Relaxed structures from a DFT study of interstitial O near the interface of amorphous Al2O3 on amorphous InGa3Zn2O8

They can include metastable forms and reference structures, such as a clean host or a free molecule. Learned potentials proposed many of the starting structures, and made any amorphous part.

A periodic cell (Al52Ga30In10O159Zn20), relaxed in r2SCAN:
271
Lattice="11 0 0 0 11 0 0 0 25.3497" pbc="T T T"
Al 0.369 0.782 0.084
Ga 8.258 3.822 0.174
O 7.885 9.283 0.29
O 0.265 9.865 0.307
In 2.451 3.908 0.475
Zn 3.462 0.694 0.693
O 5.511 7.194 0.702
Zn 8.15 0.821 0.914
Ga 9.571 9.071 0.926
Ga 5.479 5.239 0.994
Ga 3.394 7.33 1.039
O 5.682 3.237 1.234
O 3.621 5.463 1.235
O 1.48 7.693 1.222
O 8.896 5.301 1.271
In 10.932 6.158 1.257
O 8.901 2.704 1.609
O 2.947 2.301 1.717
O 3.251 10.106 1.748
Zn 10.866 2.85 1.798
O 0.409 0.988 1.928
Zn 1.415 9.62 1.926
O 6.521 0.476 2.058
O 9.087 10.509 2.208
O 9.849 7.745 2.342
O 0.712 4.463 2.381
Ga 6.013 2.115 2.61
O 5.973 5.535 2.824
Zn 8.261 6.43 2.778
O 3.893 7.826 2.82
O 7.22 8.009 3.079
Zn 8.596 3.759 3.191
Ga 10.334 0.315 3.31
Ga 5.591 7.309 3.365
In 7.292 10.034 3.363
Ga 2.786 1.997 3.486
Ga 3.815 9.856 3.466
O 0.41 9.759 3.663
O 4.629 2.52 3.876
O 7.257 2.515 3.95
Zn 4.739 4.564 3.899
O 0.945 6.71 3.941
Ga 10.676 8.03 3.986
Ga 1.249 4.816 4.117
O 2.845 0.338 4.174
O 10.025 1.85 4.339
O 8.699 5.26 4.313
O 5.427 9.805 4.336
Zn 2.775 7.149 4.381
O 1.754 2.967 4.612
O 3.107 5.228 4.722
O 8.646 10.696 4.903
O 2.983 8.918 5.088
Ga 8.295 1.552 5.195
O 5.202 7.257 5.203
Zn 1.617 10.319 5.187
Ga 5.477 2.461 5.57
O 5.872 4.277 5.628
O 9.984 7.982 5.657
Zn 10.688 2.913 5.897
O 0.508 4.699 5.869
Ga 4.675 8.893 5.984
O 6.651 1.163 6.114
In 7.79 4.993 6.213
Zn 4.776 5.869 6.406
O 8.733 2.887 6.515
In 2.432 3.865 6.561
Zn 10.725 6.328 6.619
O 4.04 2.45 6.749
In 9.097 9.587 6.678
O 0.5 10.299 6.698
O 4.557 10.474 6.998
O 7.06 9.168 7.186
Ga 6.336 10.84 7.414
O 0.952 2.45 7.461
O 9.161 5.744 7.506
O 1.318 7.067 7.478
O 6.291 6.02 7.651
Zn 1.487 0.573 7.782
O 3.629 5.115 7.763
O 4.208 8.071 7.812
Ga 0.819 8.751 7.783
O 8.8 0.254 8.086
Ga 4.438 1.933 8.459
In 8.035 2.247 8.494
O 10.083 8.873 8.492
O 6.127 1.204 8.712
Zn 2.872 6.731 8.714
Ga 3.859 9.809 8.675
In 6.172 7.838 8.781
O 3.15 0.747 8.901
Ga 5.43 4.848 8.949
O 2.008 9.578 8.865
O 7.113 4.022 9.102
Ga 0.364 2.743 9.224
Zn 8.756 5.149 9.278
O 9.649 3.241 9.55
O 5.506 9.738 9.617
O 0.233 0.877 9.713
O 4.489 3.314 9.665
O 1.601 3.971 9.831
Ga 9.574 10.932 9.784
Ga 9.494 7.922 9.946
O 4.856 6.317 9.975
O 7.77 7.332 9.989
Zn 1.901 0.054 10.367
O 10.044 6.241 10.401
Zn 6.313 0.259 10.569
O 8.213 1.021 10.572
O 2.068 6.945 10.6
Ga 3.074 3.364 10.826
O 9.793 9.49 11.007
In 0.733 5.405 11.202
O 3.013 9.802 11.28
O 2.443 1.759 11.494
In 9.162 2.6 11.689
Zn 7.869 6.315 11.746
Ga 4.471 6.364 11.778
Ga 2.204 8.298 11.873
O 3.543 4.683 12.046
O 5.325 1.041 12.052
O 0 3.541 12.079
O 8.205 4.462 12.146
O 6.107 6.897 12.434
Zn 3.688 0.171 12.487
O 10.296 1.048 12.822
Ga 1.068 1.555 12.773
Ga 9.872 9.127 12.864
O 3.509 7.481 12.954
O 8.534 7.838 12.977
O 0.652 8.351 12.99
O 0.684 5.662 13.304
Ga 6.196 1.867 13.406
O 1.989 0.058 13.457
O 8.042 2.12 13.627
Ga 6.777 8.239 13.559
O 5.993 3.676 13.68
Zn 4.112 4.128 13.77
Al 7.831 4.098 13.835
O 6.598 10.039 13.768
Al 0.169 4.079 13.855
O 1.387 2.796 14.036
Al 0.744 7.091 14.278
O 9.728 10.024 14.466
Ga 9.464 0.94 14.591
O 9.547 4.049 14.604
O 7.506 5.609 14.803
Al 3.784 7.515 14.784
O 4.226 5.715 15.004
O 5.534 1.36 15.114
O 5.786 7.623 15.099
O 3.451 9.32 15.061
Al 2.076 10.482 15.092
O 2.137 6.847 15.274
O 10.376 7.279 15.334
Al 6.507 10.845 15.304
O 3.332 3.445 15.517
Al 5.892 5.807 15.639
Al 8.816 6.486 15.705
Al 1.537 2.525 15.808
O 8.084 0.398 15.908
O 10.58 1.924 15.881
O 0.874 4.317 15.871
Al 2.573 5.161 15.858
O 2.357 0.956 16.017
Al 10.001 8.986 15.973
O 0.774 9.635 15.974
O 8.296 8.196 16.065
Al 4.84 2.708 16.161
Al 9.848 3.577 16.386
O 5.858 4.142 16.489
O 5.814 9.809 16.523
Al 4.148 9.362 16.707
Al 6.654 8.218 16.761
O 9.04 5.201 16.945
O 8.154 2.894 16.973
O 4.128 7.661 17.036
O 6.722 6.386 17.211
Al 7.37 4.45 17.381
Al 8.036 1.228 17.477
O 2.666 5.324 17.612
O 3.013 10.203 17.633
O 4.407 1.959 17.658
O 1.65 2.582 17.747
Al 1.259 9.634 17.696
Al 2.79 1.033 17.891
O 10.243 9.102 17.937
O 10.424 3.479 18.188
Al 2.955 6.998 18.16
O 1.491 7.989 18.237
Al 1.271 4.347 18.308
O 6.626 0.633 18.354
O 9.479 0.811 18.415
O 1.029 0.221 18.499
Al 0.03 1.8 18.484
O 0.202 5.748 18.539
O 6.973 8.562 18.491
Al 10.857 7.445 18.933
Al 9.557 5.072 18.964
Al 7.346 6.85 18.972
O 7.594 4.814 19.106
O 9.102 6.892 19.121
Al 5.229 1.584 19.215
Al 9.537 10.215 19.209
Al 6.494 10.078 19.437
O 3.465 0.96 19.66
O 4.833 9.354 19.69
O 3.522 6.821 19.805
O 1.909 4.246 20.064
O 6.056 6.47 20.149
O 0.546 1.842 20.218
O 6.044 2.916 20.156
O 8.101 10.194 20.201
Al 1.124 0.101 20.391
O 10.696 10.025 20.482
O 5.735 0.473 20.633
Al 6.215 4.697 20.56
O 2.28 9.732 20.593
O 9.884 4.675 20.678
O 0.358 7.412 20.652
Al 5.029 7.858 20.694
Al 3.929 10.541 20.71
Al 3.01 5.474 20.798
Al 1.328 3.008 21.228
O 4.409 4.579 21.379
Al 1.895 8.112 21.52
O 6.438 8.771 21.54
Al 6.58 1.814 21.581
Al 0.148 5.773 21.566
O 3.723 8.192 21.925
O 8.233 2.444 22.049
O 1.911 6.211 21.959
Al 7.861 9.839 21.953
O 7.25 4.919 22.05
O 0.993 0.283 22.22
Al 8.929 4.223 22.171
O 2.676 2.393 22.252
Al 10.67 9.936 22.295
O 0.493 3.954 22.431
O 9.346 0.121 22.479
O 3.924 10.922 22.531
O 9.185 8.79 22.586
Al 4.089 3.395 22.674
O 9.852 5.974 22.764
O 6.963 0.219 22.894
O 5.581 2.516 22.858
Al 2.436 0.763 23.05
O 0.909 8.745 22.989
O 5.045 6.41 23.376
Al 8.496 1.327 23.5
Al 6.603 5.756 23.47
Al 9.272 7.366 23.59
Al 4.261 7.923 23.553
Al 5.355 10.829 23.625
O 9.325 3.822 23.98
Al 0.078 3.975 24.121
O 7.608 7.065 24.097
O 5.442 9.142 24.171
O 3.993 3.561 24.43
O 2.012 0.559 24.712
O 2.917 8.02 24.67
O 7.43 2.122 24.813
Al 5.634 2.631 24.778
Al 1.088 8.367 24.772
O 9.625 0.81 24.859
O 4.991 0.938 24.924
O 6.603 4.636 24.864
O 0.945 5.217 25.007
O 10.33 7.648 24.992
Al 6.643 8.206 25.118
O 0.581 2.661 25.212

A periodic cell (Al52Ga30In10O159Zn20, charge +1, net moment 1 μB), relaxed in r2SCAN:
271
Lattice="11 0 0 0 11 0 0 0 25.3497" pbc="T T T"
Ga 8.209 3.795 0.108
In 2.592 3.945 0.285
O 7.816 9.378 0.255
O 0.167 9.849 0.258
Zn 7.32 0.272 0.55
Zn 3.506 0.695 0.659
O 9.374 1.18 0.7
O 5.563 7.221 0.746
Ga 5.538 5.287 0.956
Ga 3.367 7.358 1.013
Ga 9.525 9.007 0.985
O 9.316 2.402 1.248
O 5.755 3.214 1.157
O 3.661 5.476 1.151
O 1.442 7.694 1.208
O 8.845 4.955 1.444
In 10.929 6.107 1.353
O 2.813 2.388 1.711
O 3.29 10.122 1.72
Zn 0.578 2.644 1.846
O 0.556 0.76 1.927
Zn 1.407 9.777 1.884
O 6.374 0.436 2.216
O 9.088 10.335 2.303
O 9.791 7.617 2.356
Ga 6.197 2.205 2.603
O 0.277 4.337 2.642
O 6.005 5.554 2.794
O 3.871 7.825 2.779
Zn 8.162 6.33 2.899
O 7.233 8.016 3.047
Zn 9.188 3.824 3.21
Ga 10.343 0.248 3.309
Ga 5.584 7.355 3.308
Ga 3.843 9.853 3.438
Ga 2.943 2.024 3.52
In 7.323 10.025 3.494
O 7.643 2.625 3.642
O 0.438 9.691 3.667
O 4.764 2.571 3.834
O 0.956 6.649 3.845
Zn 4.8 4.635 3.94
Ga 10.681 7.975 3.98
O 2.925 0.351 4.163
Ga 1.253 4.785 4.184
O 10.151 1.877 4.271
Zn 2.772 7.138 4.347
O 5.434 9.718 4.345
O 8.812 5.314 4.404
O 1.858 2.965 4.62
O 3.119 5.231 4.699
O 8.747 10.768 4.911
O 2.976 8.906 5.049
Ga 8.36 1.641 5.076
O 5.178 7.216 5.147
Zn 1.643 10.332 5.149
Ga 5.431 2.485 5.611
O 5.947 4.254 5.617
O 10.043 7.984 5.67
O 6.65 1.158 5.854
O 0.547 4.668 5.928
Zn 10.734 2.861 5.956
Ga 4.64 8.843 5.968
In 7.855 5.006 6.247
Zn 4.837 5.873 6.417
O 8.764 2.867 6.474
In 2.449 3.876 6.628
Zn 10.767 6.332 6.664
In 9.22 9.641 6.692
O 0.564 10.293 6.689
O 4.035 2.433 6.778
O 4.571 10.466 6.945
O 7.156 9.235 7.149
Ga 6.352 10.873 7.215
O 0.994 2.42 7.49
O 1.407 7.052 7.462
O 9.234 5.714 7.552
O 6.356 6.042 7.641
Zn 1.538 0.546 7.822
O 3.702 5.103 7.766
O 4.269 8.075 7.78
Ga 0.899 8.735 7.773
O 8.97 0.295 8.081
Ga 4.506 1.937 8.49
In 8.107 2.23 8.476
O 10.167 8.844 8.483
O 6.202 1.187 8.564
Zn 2.957 6.731 8.726
In 6.245 7.872 8.75
Ga 3.924 9.829 8.66
O 2.074 9.602 8.842
O 3.231 0.747 8.938
Ga 5.499 4.862 8.954
O 7.164 4.007 9.066
Ga 0.415 2.735 9.267
Zn 8.81 5.131 9.316
O 9.689 3.222 9.539
O 5.53 9.721 9.628
O 4.567 3.313 9.689
O 0.304 0.879 9.761
O 1.674 3.976 9.801
Ga 9.64 10.942 9.802
Ga 9.545 7.918 9.934
O 4.881 6.33 9.953
O 7.816 7.343 9.976
Zn 1.972 0.073 10.404
O 10.094 6.246 10.414
Zn 6.352 0.232 10.539
O 8.229 1.006 10.547
O 2.131 6.976 10.604
Ga 3.13 3.366 10.831
O 9.834 9.489 11
In 0.81 5.429 11.17
O 3.041 9.807 11.317
O 2.482 1.788 11.538
In 9.154 2.59 11.669
Zn 7.886 6.332 11.745
Ga 4.472 6.39 11.762
Ga 2.223 8.313 11.911
O 5.346 1.04 12.009
O 0.018 3.541 11.973
O 3.538 4.711 12.037
O 8.236 4.471 12.13
O 6.114 6.908 12.405
Zn 3.725 0.165 12.531
O 10.312 1.094 12.826
Ga 1.097 1.572 12.807
Ga 9.879 9.12 12.857
O 3.52 7.481 12.975
O 8.527 7.852 12.967
O 0.66 8.347 13.007
O 0.65 5.658 13.286
Ga 6.189 1.884 13.373
O 1.997 0.078 13.484
Ga 6.761 8.252 13.535
O 8.035 2.128 13.604
O 5.992 3.696 13.633
Al 0.082 4.067 13.699
O 6.568 10.048 13.748
Al 7.83 4.104 13.816
Zn 4.113 4.158 13.766
O 1.304 2.857 14.072
Al 0.723 7.071 14.285
O 9.729 10.037 14.443
Ga 9.457 0.951 14.585
O 9.557 4.039 14.584
O 7.512 5.617 14.779
Al 3.766 7.511 14.815
O 4.225 5.717 15.017
O 5.516 1.375 15.079
O 5.783 7.628 15.079
O 3.393 9.314 15.076
Al 2.029 10.486 15.124
O 2.116 6.808 15.273
O 10.355 7.292 15.335
Al 6.484 10.859 15.284
O 3.312 3.444 15.495
Al 5.897 5.802 15.616
Al 8.791 6.505 15.721
Al 1.478 2.523 15.842
O 8.073 0.387 15.89
O 10.56 1.911 15.893
Al 2.575 5.143 15.887
O 2.317 0.966 16.028
Al 9.977 9.006 15.959
O 0.715 9.663 16.026
Al 4.817 2.706 16.146
O 0.877 4.294 16.1
O 8.286 8.228 16.07
Al 9.871 3.584 16.385
O 5.857 4.131 16.461
O 5.768 9.827 16.495
Al 6.616 8.233 16.72
Al 4.103 9.383 16.717
O 8.154 2.881 16.938
O 9.035 5.194 16.923
O 4.114 7.673 17.017
O 6.733 6.389 17.168
Al 7.373 4.425 17.354
Al 8.039 1.221 17.458
O 4.379 1.95 17.638
O 2.706 5.324 17.633
O 2.957 10.212 17.645
O 1.62 2.541 17.802
Al 1.206 9.634 17.757
Al 2.753 1.037 17.907
O 10.245 9.117 18.067
O 10.376 3.469 18.21
Al 1.243 4.356 18.229
Al 2.949 7.002 18.155
O 1.477 7.972 18.226
O 6.608 0.631 18.316
O 6.927 8.569 18.444
O 9.424 0.808 18.479
Al 10.99 1.807 18.542
O 0.186 5.751 18.548
O 0.963 0.209 18.581
Al 9.547 5.069 18.948
Al 7.324 6.864 18.915
Al 10.829 7.444 18.935
O 7.586 4.792 19.078
O 9.067 6.88 19.094
Al 5.204 1.565 19.185
Al 9.504 10.229 19.323
Al 6.452 10.089 19.363
O 3.486 0.942 19.658
O 4.817 9.365 19.682
O 3.515 6.835 19.803
O 6.013 2.945 20.085
O 1.895 4.266 20.051
O 6.028 6.47 20.07
O 8.017 10.061 20.24
O 0.505 1.88 20.268
Al 1.031 0.133 20.463
Al 6.215 4.729 20.48
O 5.811 0.489 20.618
O 2.164 9.735 20.572
O 9.883 4.696 20.674
O 0.267 7.487 20.662
Al 4.967 7.84 20.662
O 10.497 10.278 20.745
Al 3.828 10.475 20.668
Al 2.975 5.495 20.791
Al 1.321 3.054 21.228
O 4.419 4.609 21.347
Al 6.63 1.872 21.419
Al 0.112 5.839 21.535
Al 1.791 8.144 21.529
O 6.302 8.547 21.688
O 8.292 2.369 21.942
O 1.866 6.24 21.948
O 3.638 8.232 21.901
Al 7.66 9.55 21.903
O 7.235 4.9 22.014
Al 8.939 4.258 22.138
O 2.7 2.426 22.23
O 1.061 0.34 22.259
O 0.483 3.971 22.458
O 3.957 10.948 22.482
Al 4.163 3.354 22.554
Al 10.67 10.14 22.56
O 9.809 6.031 22.747
O 9.147 9.03 22.727
O 5.641 2.422 22.789
O 7.167 0.068 22.906
Al 2.496 0.803 23.048
O 0.835 8.774 23.048
Al 8.473 1.352 23.402
Al 6.59 5.815 23.398
O 5.011 6.414 23.447
Al 4.228 7.937 23.501
Al 5.415 10.812 23.501
Al 9.283 7.459 23.558
O 9.987 0.478 23.753
O 9.301 3.772 23.941
Al 0.058 3.892 24.131
O 7.612 7.114 24.075
O 5.393 9.171 24.179
O 4.08 3.478 24.329
O 2.069 0.511 24.709
Al 5.686 2.618 24.702
O 2.894 8.016 24.655
O 7.47 2.055 24.759
O 6.622 4.644 24.787
Al 1.051 8.352 24.801
O 5.16 0.863 24.928
O 10.257 7.601 25.049
O 0.585 2.537 25.139
O 0.896 5.098 25.128
Al 6.597 8.213 25.071
Al 0.298 0.694 25.247

A periodic cell (Al52Ga30In10O159Zn20), relaxed in r2SCAN:
271
Lattice="11 0 0 0 11 0 0 0 25.3497" pbc="T T T"
Al 0.536 1.097 0.11
Ga 8.395 3.997 0.197
O 7.851 9.423 0.252
In 2.513 3.964 0.384
O 0.098 10.342 0.483
Zn 3.639 0.758 0.716
O 5.64 7.147 0.681
Zn 7.48 0.382 0.757
Ga 9.614 9.289 0.906
Ga 5.559 5.195 0.984
Ga 3.556 7.329 0.987
O 1.603 7.788 1.123
O 5.782 3.2 1.194
O 3.705 5.45 1.193
O 9.04 5.545 1.171
In 0.012 6.389 1.452
O 8.881 2.922 1.617
O 3.074 2.387 1.675
Zn 10.779 3.212 1.733
Zn 1.454 9.682 1.664
O 3.29 10.169 1.72
O 0.455 1.42 1.923
O 6.161 0.381 2.204
O 8.916 10.739 2.185
O 0.881 4.64 2.316
O 9.828 7.981 2.357
Ga 5.933 2.128 2.64
O 6.001 5.531 2.821
Zn 8.319 6.508 2.764
O 3.964 7.856 2.755
Ga 10.322 0.543 3.091
O 7.227 8.062 3.093
Zn 8.525 3.752 3.294
Ga 2.727 2.083 3.418
Ga 5.623 7.311 3.379
Ga 3.836 9.963 3.445
O 0.381 9.985 3.549
In 7.26 10.081 3.484
O 0.87 6.844 3.807
O 4.576 2.623 3.885
Zn 4.702 4.638 3.899
O 7.2 2.472 3.953
Ga 10.686 8.272 3.981
O 2.872 0.443 4.148
Ga 1.256 4.912 4.104
Zn 2.741 7.233 4.231
O 9.942 1.921 4.321
O 8.661 5.317 4.308
O 5.388 9.823 4.418
O 1.718 3.045 4.579
O 3.065 5.335 4.684
O 2.917 8.979 4.998
O 8.556 10.724 5.003
Zn 1.575 10.439 5.096
Ga 8.262 1.572 5.228
O 5.158 7.275 5.191
Ga 5.425 2.517 5.571
O 5.842 4.326 5.627
O 10.034 8.104 5.66
O 0.477 4.787 5.824
Zn 10.642 2.994 5.859
Ga 4.565 8.898 5.97
O 6.599 1.236 6.159
In 7.749 5.051 6.224
Zn 4.737 5.915 6.423
O 8.695 2.946 6.505
In 2.388 3.909 6.553
Zn 10.696 6.406 6.598
In 9.07 9.632 6.725
O 0.573 10.363 6.695
O 3.993 2.482 6.76
O 4.48 10.484 7.008
O 7.049 9.216 7.259
O 0.9 2.52 7.439
Ga 6.257 10.86 7.374
O 9.135 5.824 7.49
O 1.284 7.113 7.485
Zn 1.505 0.663 7.747
O 6.264 6.047 7.662
O 3.584 5.139 7.76
O 4.175 8.077 7.783
Ga 0.829 8.816 7.77
O 8.85 0.322 8.076
Ga 4.411 1.95 8.464
In 7.993 2.251 8.475
O 10.09 8.944 8.513
O 6.085 1.182 8.728
Zn 2.837 6.758 8.708
Ga 3.823 9.806 8.69
In 6.147 7.855 8.795
O 3.103 0.779 8.91
O 2.001 9.545 8.938
Ga 5.412 4.865 8.95
O 7.091 4.031 9.09
Ga 0.332 2.765 9.225
Zn 8.748 5.156 9.243
O 9.609 3.249 9.527
O 0.23 0.907 9.725
O 4.475 3.329 9.67
O 5.432 9.711 9.664
O 1.6 3.974 9.815
Ga 9.586 10.934 9.771
Ga 9.487 7.939 9.937
O 4.838 6.331 9.977
O 7.762 7.351 9.995
Zn 1.878 0.06 10.379
O 10.044 6.253 10.365
Zn 6.282 0.236 10.572
O 8.192 0.988 10.568
O 2.089 6.955 10.622
Ga 3.059 3.365 10.833
O 9.799 9.493 11.017
In 0.738 5.43 11.159
O 2.973 9.829 11.339
O 2.444 1.774 11.546
In 9.123 2.567 11.658
Zn 7.861 6.299 11.735
Ga 4.448 6.368 11.782
Ga 2.203 8.304 11.909
O 10.979 3.523 11.971
O 5.314 1.025 12.066
O 3.523 4.685 12.054
O 8.227 4.449 12.159
O 6.098 6.874 12.43
Zn 3.673 0.179 12.53
O 10.296 1.081 12.843
Ga 1.076 1.559 12.825
Ga 9.864 9.101 12.863
O 3.504 7.473 12.984
O 8.526 7.815 12.975
O 0.646 8.328 13.014
O 0.614 5.639 13.282
Ga 6.187 1.848 13.417
O 1.975 0.077 13.52
O 8.032 2.101 13.633
Ga 6.766 8.217 13.552
O 5.991 3.661 13.673
Al 0.053 4.044 13.683
Zn 4.114 4.122 13.769
Al 7.83 4.069 13.841
O 6.592 10.015 13.78
O 1.291 2.859 14.084
Al 0.723 7.048 14.281
O 9.729 10.008 14.457
Ga 9.458 0.924 14.599
O 9.559 4.014 14.61
O 7.518 5.581 14.801
Al 3.768 7.484 14.828
O 4.232 5.685 15.021
O 5.531 1.336 15.124
O 5.798 7.591 15.099
O 3.407 9.291 15.088
Al 2.043 10.464 15.146
O 2.116 6.763 15.266
Al 6.504 10.821 15.317
O 10.369 7.26 15.351
O 3.318 3.41 15.506
Al 5.903 5.765 15.632
Al 8.81 6.464 15.73
O 8.092 0.35 15.923
O 10.571 1.884 15.9
Al 1.468 2.487 15.855
Al 2.583 5.104 15.887
O 2.33 0.946 16.047
Al 9.988 8.975 15.971
O 0.724 9.639 16.033
O 8.301 8.185 16.081
Al 4.822 2.675 16.171
O 0.881 4.254 16.16
Al 9.886 3.551 16.414
O 5.866 4.097 16.487
O 5.79 9.782 16.524
Al 6.64 8.188 16.739
Al 4.122 9.35 16.732
O 9.056 5.16 16.939
O 8.172 2.844 16.951
O 4.114 7.634 16.995
O 6.749 6.343 17.188
Al 7.395 4.39 17.364
Al 8.061 1.189 17.49
O 2.721 5.289 17.629
O 2.961 10.179 17.638
O 4.39 1.921 17.666
O 1.622 2.498 17.829
Al 1.216 9.602 17.763
Al 2.764 1.001 17.93
Al 2.957 6.967 18.138
O 10.259 9.077 18.056
Al 1.26 4.316 18.225
O 1.484 7.93 18.208
O 6.63 0.588 18.34
O 10.377 3.426 18.268
O 9.461 0.786 18.498
O 6.967 8.511 18.465
O 0.986 0.172 18.608
Al 0.023 1.775 18.604
O 0.199 5.695 18.59
Al 7.352 6.805 18.934
Al 10.851 7.398 18.942
Al 9.559 5.022 19.009
O 7.625 4.725 19.093
O 9.092 6.837 19.124
Al 5.219 1.513 19.205
Al 9.559 10.201 19.322
Al 6.479 10.026 19.377
O 4.826 9.311 19.613
O 3.484 0.898 19.675
O 3.549 6.796 19.77
O 1.941 4.214 20.023
O 6.09 2.833 20.129
O 6.047 6.377 20.057
O 8.066 10.09 20.226
O 0.551 1.828 20.338
Al 1.107 0.078 20.497
Al 6.237 4.638 20.509
O 5.755 0.389 20.621
O 0.349 7.421 20.647
Al 5.026 7.788 20.598
O 2.24 9.68 20.572
Al 3.059 5.42 20.74
O 10.595 10.164 20.711
Al 3.908 10.431 20.691
O 9.845 4.715 20.78
Al 1.399 3.032 21.249
O 4.465 4.508 21.311
Al 6.622 1.715 21.492
Al 0.222 5.791 21.534
Al 1.932 8.056 21.469
O 6.382 8.515 21.559
O 2.005 6.202 21.903
O 3.76 8.199 21.86
Al 7.717 9.512 21.869
O 8.325 2.235 21.972
O 7.3 4.811 22.006
Al 8.887 3.976 22.098
O 2.763 2.389 22.229
O 1.101 0.201 22.33
O 0.604 4.044 22.416
Al 10.818 9.882 22.498
O 3.974 10.9 22.53
Al 4.203 3.354 22.639
O 9.21 8.89 22.61
O 7.126 0.048 22.817
O 5.701 2.429 22.834
O 10.272 6.115 23.007
O 0.994 8.57 23.023
Al 2.526 0.802 23.078
O 5.173 6.308 23.287
Al 6.739 5.724 23.427
Al 4.403 7.819 23.422
Al 8.468 1.257 23.471
Al 9.401 7.466 23.644
Al 5.435 10.76 23.554
O 9.739 10.964 23.612
O 9.3 3.963 23.895
Al 0.036 4.524 23.999
O 10.242 1.299 24.132
O 7.725 7.071 24.071
O 5.5 9.086 24.132
O 4.119 3.518 24.395
Al 1.264 7.614 24.576
O 3.091 7.747 24.569
O 2.153 0.868 24.767
O 7.561 1.908 24.842
Al 5.765 2.596 24.755
O 6.72 4.584 24.839
O 5.188 0.853 24.911
O 1.045 5.731 24.911
O 10.371 7.882 25.063
Al 6.711 8.186 25.086
O 0.603 3.15 25.185
